Relaxed structures from a DFT study of interstitial H in amorphous In-Ga-Zn oxide (In:Ga:Zn = 3:1:2)

They can include metastable forms and reference structures, such as a clean host or a free molecule. Learned potentials proposed many of the starting structures, and made any amorphous part.

A periodic cell (Ga12HIn36O96Zn24, charge -1), relaxed in r2SCAN:
169
Lattice="13.0442 0 0 0 13.0442 0 0 0 13.0442" pbc="T T T"
O 3.353 0.106 0.241
O 8.995 9.646 0.171
O 5.976 1.499 0.275
O 8.957 1.702 0.471
In 2.295 11.37 0.45
O 1.201 7.833 0.674
Ga 12.194 1.391 0.824
In 7.611 0.167 0.891
O 9.621 4.269 0.904
O 0.881 1.853 0.992
O 8.286 6.887 1.026
In 10.396 11.251 1.033
O 6.313 4.375 1.326
O 3.731 5.673 1.274
Ga 8 8.64 1.349
O 11.86 12.742 1.321
O 6.136 8.928 1.401
O 3.427 2.614 1.479
O 4.268 11.155 1.487
In 10.152 6.123 1.75
Zn 5.368 6.965 1.668
In 12.842 9.072 1.702
In 4.601 0.642 1.819
Ga 9.449 2.744 1.923
O 1.081 10.816 2.015
O 8.77 11.972 2.069
O 11.289 2.372 2.202
Zn 4.493 4.044 2.212
In 2.241 6.892 2.214
O 11.195 7.811 2.48
O 6.442 0.206 2.766
In 1.948 1.81 2.793
O 11.965 5.287 2.838
O 11.412 10.401 2.764
O 3.919 7.957 2.933
In 4.691 9.885 2.978
O 8.45 9.083 3.064
In 12.675 12.011 3.137
O 8.31 2.709 3.311
Ga 12.102 3.583 3.312
In 7.27 4.64 3.414
O 0.859 8.07 3.424
O 6.048 6.474 3.512
O 3.59 0.747 3.594
O 9.058 5.731 3.618
O 5.509 3.403 3.82
O 2.722 5.51 3.824
Zn 10.299 9.192 3.849
In 7.876 11.475 3.824
O 0.766 3.181 3.887
O 0.978 0.303 3.999
In 12.308 6.889 4.135
In 6.79 1.609 4.334
In 7.012 8.173 4.285
O 6.247 10.278 4.344
Zn 2.733 12.325 4.448
O 3.365 10.441 4.459
O 11.384 12.859 4.612
Zn 1.834 9.216 4.714
Ga 1.672 4.479 4.916
In 4.118 6.825 4.88
H 10.428 2.955 5.061
O 11.391 3.105 5.057
O 8.012 0.036 5.198
O 9.302 10.498 5.154
O 11.397 8.349 5.335
In 12.571 1.223 5.535
Zn 4.67 3.623 5.565
Zn 8.966 5.749 5.584
O 7.715 4.234 5.671
O 0.286 5.523 5.673
O 0.906 10.636 5.749
O 5.379 8.317 5.845
O 8.087 7.583 5.923
O 2.577 7.859 5.874
O 2.775 3.472 5.963
O 5.669 1.927 6.213
In 10.242 12.2 6.194
In 4.539 10.285 6.288
O 4.94 5.521 6.392
O 3.306 12.175 6.362
Zn 12.498 9.644 6.519
Zn 12.19 4.25 6.824
O 10.551 5.578 6.796
In 8.466 9.517 6.843
Zn 1.258 6.913 6.886
O 0.798 0.468 6.969
Ga 1.597 11.831 6.993
Zn 7.479 12.654 7.025
Zn 4.557 0.458 7.117
Zn 11.07 7.424 7.106
O 11.011 0.919 7.258
In 7.114 3.211 7.343
O 5.776 11.801 7.329
In 6.35 7.126 7.386
O 11.718 11.163 7.482
In 1.752 2.535 7.647
O 12.867 8.026 7.624
O 8.966 11.429 7.726
O 8.003 1.31 7.868
Zn 4.057 5.279 8.139
O 9.878 8.591 8.084
O 8.052 6.236 8.29
O 7.027 9.026 8.294
O 3.397 1.327 8.421
Zn 9.994 2.142 8.38
O 2.303 6.36 8.405
O 3.987 9.745 8.373
Ga 9.957 5.027 8.508
Zn 12.363 13.012 8.452
O 11.437 3.683 8.565
O 8.71 3.704 8.787
O 5.808 4.023 8.814
Zn 3.334 7.942 8.814
O 1.53 11.651 8.828
O 2.876 3.915 9.021
O 5.036 6.924 9.091
In 10.515 10.438 9.074
In 5.807 10.626 9.197
O 0.397 1.401 9.439
Ga 8.76 7.624 9.447
Zn 0.103 8.082 9.536
O 10.286 6.41 9.72
In 7.661 0.786 9.821
Zn 7.274 4.979 9.802
In 4.407 2.801 9.91
In 2.14 0.316 9.968
O 7.384 11.827 9.956
In 1.746 5.257 10.229
O 1.89 8.606 10.157
In 2.699 10.479 10.211
O 11.425 12.167 10.172
O 4.26 11.87 10.325
O 13.023 6.34 10.439
O 11.939 9.399 10.351
O 9.503 1.54 10.459
O 9.184 9.301 10.483
O 5.958 1.534 10.557
In 12.544 2.871 10.579
O 7.677 6.748 10.792
Zn 5.882 7.56 10.763
O 6.119 9.499 11.123
O 3.212 1.582 11.2
Ga 11.405 5.915 11.152
Ga 10.525 0.234 11.345
O 11.069 4.134 11.307
Zn 12.703 10.952 11.313
O 1.171 3.66 11.508
O 2.957 6.367 11.486
O 1.38 11.755 11.535
In 7.969 10.697 11.592
In 4.878 0.221 11.793
O 7.539 4.069 11.756
O 4.686 3.899 11.894
In 10.608 8.74 11.978
O 11.622 1.531 12.108
In 9.427 3.186 12.059
Zn 2.127 8.034 12.057
O 3.207 9.755 12.315
O 9.429 12.18 12.312
Ga 4.187 5.557 12.514
Zn 7.483 5.944 12.637
O 5.601 6.754 12.621
O 10.89 6.838 12.642
Zn 2.303 2.444 12.747
O 6.457 11.856 12.714
Ga 6.18 3.3 12.86
In 5.185 10.089 12.917
O 11.876 10.076 12.997

A periodic cell (Ga12HIn36O96Zn24, charge -1), relaxed in HSE06:
169
Lattice="13.0442 0 0 0 13.0442 0 0 0 13.0442" pbc="T T T"
O 3.383 0.089 0.241
O 5.976 1.509 0.22
O 8.983 9.645 0.157
In 2.314 11.36 0.448
O 8.925 1.712 0.517
O 1.211 7.857 0.683
Ga 12.158 1.385 0.834
In 7.588 0.161 0.884
O 9.649 4.262 0.937
O 0.858 1.81 0.963
O 8.314 6.886 1.015
In 10.361 11.24 1.039
O 6.317 4.375 1.316
O 3.747 5.713 1.258
Ga 8.007 8.633 1.342
O 11.801 12.746 1.335
O 6.153 8.922 1.382
O 3.403 2.638 1.461
O 4.247 11.097 1.469
Zn 5.38 6.982 1.662
In 12.839 9.078 1.698
In 4.597 0.745 1.783
In 10.132 6.115 1.806
Ga 9.447 2.746 1.958
O 1.058 10.841 1.992
O 8.727 11.953 2.064
O 11.293 2.37 2.231
Zn 4.488 4.072 2.192
In 2.274 6.945 2.206
O 11.229 7.788 2.479
O 6.41 0.287 2.724
O 11.402 10.392 2.75
In 1.916 1.802 2.755
O 11.894 5.271 2.922
O 3.935 7.991 2.936
In 4.706 9.905 2.988
O 8.476 9.049 3.055
In 12.65 12.008 3.108
Ga 12.131 3.568 3.332
O 8.321 2.73 3.351
In 7.261 4.651 3.431
O 0.871 8.089 3.418
O 3.525 0.724 3.516
O 6.052 6.493 3.509
O 9.018 5.751 3.645
O 0.837 3.265 3.778
O 5.516 3.416 3.794
O 2.757 5.572 3.794
Zn 10.317 9.166 3.85
In 7.912 11.458 3.838
O 0.917 0.327 3.994
In 12.346 6.892 4.136
In 6.792 1.618 4.32
In 7.03 8.172 4.275
O 6.285 10.27 4.293
Zn 2.724 12.332 4.445
O 3.394 10.457 4.479
O 11.366 12.77 4.63
Zn 1.854 9.229 4.725
Ga 1.715 4.521 4.859
In 4.127 6.866 4.878
H 10.56 2.871 5.132
O 11.518 3.003 5.09
O 7.967 0.026 5.176
O 9.296 10.474 5.166
O 11.418 8.326 5.338
In 12.549 1.105 5.564
Zn 4.73 3.687 5.553
O 0.335 5.542 5.64
Zn 8.952 5.738 5.63
O 7.675 4.247 5.682
O 5.375 8.357 5.816
O 0.921 10.626 5.791
O 2.834 3.524 5.89
O 8.081 7.599 5.919
O 2.579 7.862 5.873
O 5.684 1.95 6.192
In 10.253 12.132 6.225
In 4.535 10.307 6.316
O 3.285 12.209 6.349
O 4.944 5.579 6.396
Zn 12.518 9.621 6.548
O 10.588 5.533 6.804
Zn 12.377 4.15 6.891
Zn 1.269 6.913 6.891
In 8.461 9.504 6.854
O 0.754 0.445 7.012
Ga 1.6 11.843 7.013
Zn 7.474 12.653 7.014
Zn 4.529 0.503 7.1
Zn 11.07 7.394 7.101
O 10.978 0.871 7.252
In 7.121 3.207 7.344
O 5.743 11.852 7.325
In 6.325 7.194 7.383
O 11.702 11.12 7.52
In 1.784 2.702 7.58
O 12.86 8.004 7.639
O 8.957 11.412 7.723
O 7.987 1.309 7.882
O 9.864 8.565 8.09
Zn 4.093 5.334 8.163
O 6.93 9.128 8.194
O 7.988 6.292 8.285
O 3.339 1.397 8.378
Zn 9.963 2.095 8.381
O 2.302 6.38 8.422
O 3.967 9.777 8.36
Ga 10.077 4.944 8.508
Zn 12.321 12.982 8.484
O 11.467 3.61 8.598
O 8.735 3.723 8.736
O 5.835 4.007 8.816
Zn 3.323 7.975 8.829
O 1.561 11.671 8.844
O 2.932 3.967 9.04
O 5.034 6.97 9.097
In 10.499 10.397 9.098
In 5.784 10.663 9.191
Ga 8.813 7.555 9.456
O 0.257 1.26 9.597
Zn 0.109 8.075 9.552
O 10.308 6.351 9.7
In 7.64 0.775 9.826
Zn 7.313 4.984 9.766
In 2.104 0.375 9.902
In 4.411 2.812 9.912
O 7.388 11.824 9.953
In 1.752 5.264 10.23
O 1.889 8.636 10.164
In 2.686 10.51 10.24
O 11.351 12.113 10.213
O 4.272 11.856 10.325
O 13.023 6.316 10.431
O 11.925 9.375 10.369
O 5.915 1.492 10.501
O 9.469 1.524 10.465
O 9.175 9.27 10.483
In 12.516 2.852 10.584
O 7.712 6.727 10.8
Zn 5.931 7.573 10.758
O 6.13 9.512 11.119
O 3.196 1.568 11.171
Ga 11.416 5.903 11.164
O 11.059 4.126 11.312
Zn 12.682 10.943 11.336
Ga 10.486 0.223 11.358
O 1.154 3.645 11.461
O 2.939 6.355 11.507
In 7.959 10.692 11.583
O 1.37 11.716 11.564
In 4.859 0.212 11.775
O 7.575 4.043 11.762
O 4.703 3.909 11.881
In 10.594 8.736 11.988
O 11.531 1.551 12.146
In 9.448 3.168 12.107
Zn 2.147 8.045 12.059
O 3.229 9.754 12.305
O 9.384 12.188 12.337
Ga 4.206 5.567 12.502
Zn 7.5 5.931 12.636
O 5.622 6.748 12.599
O 10.895 6.844 12.625
Zn 2.272 2.434 12.714
O 6.447 11.857 12.705
Ga 6.196 3.311 12.848
In 5.196 10.086 12.914
O 11.841 10.069 13.013

A periodic cell (Ga12In36O96Zn24), relaxed in r2SCAN:
168
Lattice="13.0442 0 0 0 13.0442 0 0 0 13.0442" pbc="T T T"
O 3.388 0.054 0.19
O 8.975 9.644 0.165
O 5.998 1.506 0.273
In 2.296 11.351 0.446
O 9.013 1.675 0.489
O 1.186 7.807 0.677
Ga 12.179 1.383 0.838
In 7.612 0.177 0.91
O 0.896 1.733 0.921
O 9.642 4.247 0.921
O 8.28 6.893 1.002
In 10.363 11.231 1.028
O 6.268 4.395 1.32
O 3.692 5.664 1.268
Ga 7.987 8.64 1.346
O 11.814 12.73 1.306
O 3.431 2.585 1.426
O 6.127 8.919 1.407
O 4.24 11.119 1.49
Zn 5.334 6.968 1.673
In 12.821 9.043 1.69
In 4.586 0.639 1.788
In 10.087 6.101 1.811
Ga 9.473 2.728 1.96
O 1.065 10.795 1.997
O 8.748 11.957 2.078
Zn 4.44 4.035 2.199
In 2.236 6.891 2.228
O 11.311 2.352 2.252
O 11.192 7.779 2.469
In 1.924 1.795 2.738
O 11.397 10.371 2.741
O 6.403 0.188 2.754
O 3.888 7.974 2.93
In 4.698 9.878 2.99
O 11.719 5.225 3.059
O 8.456 9.084 3.058
In 12.659 11.985 3.097
O 8.211 2.715 3.242
Ga 12.117 3.523 3.445
In 7.178 4.625 3.408
O 0.846 8.055 3.441
O 3.54 0.723 3.549
O 0.922 3.421 3.538
O 5.97 6.471 3.524
O 8.859 5.87 3.62
O 5.409 3.375 3.82
In 7.856 11.444 3.83
O 2.762 5.544 3.874
Zn 10.293 9.198 3.856
O 0.907 0.33 3.967
In 12.283 6.888 4.144
In 6.746 1.597 4.316
In 7.052 8.102 4.263
O 6.249 10.215 4.356
Zn 2.713 12.318 4.43
O 3.352 10.441 4.462
O 11.34 12.687 4.626
Zn 1.813 9.234 4.712
Ga 1.652 4.486 4.864
In 4.102 6.857 4.899
O 7.938 0.017 5.182
O 11.807 3.001 5.199
O 9.256 10.464 5.191
O 11.418 8.383 5.331
In 12.469 1.089 5.518
Zn 4.594 3.608 5.58
O 7.602 4.26 5.65
Zn 8.885 5.731 5.572
O 0.308 5.527 5.69
O 0.909 10.716 5.757
O 2.566 7.919 5.918
O 5.37 8.291 5.881
O 2.6 3.394 6.009
O 8.048 7.579 5.964
O 5.63 1.929 6.209
In 4.51 10.242 6.289
In 10.251 12.102 6.253
O 4.839 5.463 6.385
O 3.33 12.191 6.35
Zn 12.552 9.646 6.533
Zn 11.967 4.319 6.604
O 10.467 5.64 6.757
O 0.934 0.65 6.859
Zn 1.255 6.912 6.886
In 8.4 9.508 6.874
Ga 1.623 11.918 6.979
Zn 7.485 12.629 7.012
Zn 4.656 0.395 7.106
Zn 11.038 7.469 7.085
O 11.082 0.812 7.329
In 7.116 3.194 7.323
O 5.795 11.729 7.315
In 6.328 7.104 7.404
O 11.742 11.121 7.529
O 12.852 8.014 7.621
In 1.99 2.323 7.723
O 8 1.289 7.839
O 8.955 11.41 7.776
O 9.84 8.585 8.093
Zn 4.032 5.26 8.15
Zn 10.042 2.133 8.306
O 8.014 6.202 8.306
O 6.996 8.996 8.342
O 11.508 3.71 8.431
O 2.285 6.314 8.409
O 3.936 9.745 8.391
O 3.573 1.218 8.503
Ga 9.985 5.016 8.488
Zn 12.43 12.937 8.541
O 8.763 3.666 8.717
O 5.821 4.013 8.813
Zn 3.303 7.919 8.817
O 1.444 11.745 8.805
O 2.852 3.836 8.997
O 5 6.903 9.093
In 10.51 10.403 9.103
In 5.772 10.609 9.207
O 0.541 1.472 9.359
Ga 8.734 7.609 9.446
Zn 0.062 8.049 9.537
O 10.271 6.395 9.703
In 7.7 0.777 9.801
Zn 7.285 4.966 9.806
In 4.466 2.806 9.944
O 7.316 11.837 9.975
In 2.215 0.269 10.074
O 1.853 8.585 10.142
In 1.735 5.238 10.225
In 2.651 10.455 10.187
O 11.454 12.162 10.2
O 4.179 11.888 10.319
O 9.53 1.532 10.446
O 13.006 6.303 10.421
O 11.923 9.37 10.368
O 9.165 9.291 10.492
O 6.013 1.533 10.574
In 12.569 2.841 10.575
O 7.655 6.752 10.795
Zn 5.86 7.559 10.76
Ga 11.386 5.889 11.137
O 6.083 9.501 11.123
O 3.256 1.612 11.222
O 11.045 4.095 11.204
Ga 10.525 0.23 11.358
Zn 12.679 10.92 11.352
O 1.168 3.658 11.511
O 2.947 6.357 11.468
O 1.364 11.74 11.519
In 7.947 10.694 11.589
In 4.939 0.199 11.783
O 7.557 4.068 11.759
O 4.712 3.924 11.872
In 10.576 8.704 11.992
O 11.65 1.524 12.094
In 9.44 3.172 12.081
Zn 2.111 8.017 12.058
O 3.183 9.738 12.292
O 9.418 12.167 12.295
Ga 4.175 5.563 12.514
Zn 7.463 5.952 12.63
O 5.578 6.769 12.626
O 10.872 6.798 12.627
Zn 2.307 2.448 12.742
O 6.448 11.843 12.733
Ga 6.186 3.307 12.864
In 5.162 10.07 12.927
O 11.851 10.049 12.998
